Relaxed point defects in Ta5Ge3 (I4/mcm)

Each is one defect in a periodic cell, named by the atoms that it adds and removes. Nearby atoms may have rearranged, and its site needn't be the most stable one. Unless it was free, the lattice is the bulk crystal's, which may come from another functional.

One interstitial N atom (Ge24NTa40), relaxed in PBEsol with the lattice free:
65
Lattice="0 0 -10.3147 0.0274 10.0858 5.1574 10.0858 0.0274 -5.1574" pbc="T T T"
Ge 6.732 1.692 -12.897
Ta 9.334 2.282 -12.897
Ta 5.023 0.033 -11.612
Ge 3.339 1.716 -10.356
Ta 7.288 5.837 -10.367
Ta 9.332 7.881 -10.367
Ta 7.859 0.775 -10.304
Ta 5.796 2.779 -10.295
Ge 8.4 3.397 -10.322
Ge 0.009 0.002 -9.027
Ta 4.993 0.063 -9.04
Ge 5.053 5.046 -9.027
Ta 10.091 5.077 -9.031
Ta 2.245 0.766 -7.74
Ge 6.757 1.763 -7.74
Ta 9.365 2.284 -7.74
Ta 4.289 2.81 -7.74
Ge 1.688 3.367 -7.74
Ta 7.314 4.335 -7.74
Ta 2.8 5.807 -7.74
Ge 8.412 6.756 -7.74
Ta 5.806 7.302 -7.74
Ge 3.391 8.409 -7.74
Ta 7.867 9.363 -7.74
Ge 0.009 0.002 -6.453
Ta 0.015 5.041 -6.45
Ge 5.053 5.046 -6.453
Ta 4.993 0.063 -6.44
Ta 10.091 5.077 -6.449
Ge 6.745 8.424 -5.393
Ta 7.859 0.775 -5.176
Ta 0.752 2.277 -5.189
Ta 5.796 2.779 -5.185
Ge 8.4 3.397 -5.158
Ta 2.778 4.303 -5.189
Ge 1.686 6.741 -5.165
Ge 3.339 1.716 -5.124
Ta 7.288 5.837 -5.113
Ta 4.308 7.283 -5.147
Ta 9.332 7.881 -5.113
Ta 2.304 9.345 -5.138
Ge 0.082 0.043 -3.895
Ta 5.023 0.033 -3.868
Ge 5.013 4.973 -3.895
Ta 2.299 0.773 -2.583
Ta 4.282 2.756 -2.583
Ge 1.686 3.37 -2.583
Ta 7.286 4.294 -2.583
Ta 2.799 5.776 -2.583
Ge 8.44 6.729 -2.583
Ta 5.782 7.126 -2.583
Ta 0.748 7.828 -2.583
Ge 3.319 8.385 -2.583
N 6.156 9.013 -2.583
Ta 8.043 9.386 -2.583
Ge 0.082 0.043 -1.27
Ge 5.013 4.973 -1.27
Ta 0.752 2.277 0.023
Ta 2.778 4.303 0.023
Ge 1.686 6.741 0
Ta 4.308 7.283 -0.018
Ta 2.304 9.345 -0.028
Ge 6.745 8.424 0.228
Ta 0.015 5.041 1.285
Ta 0.789 7.855 2.575
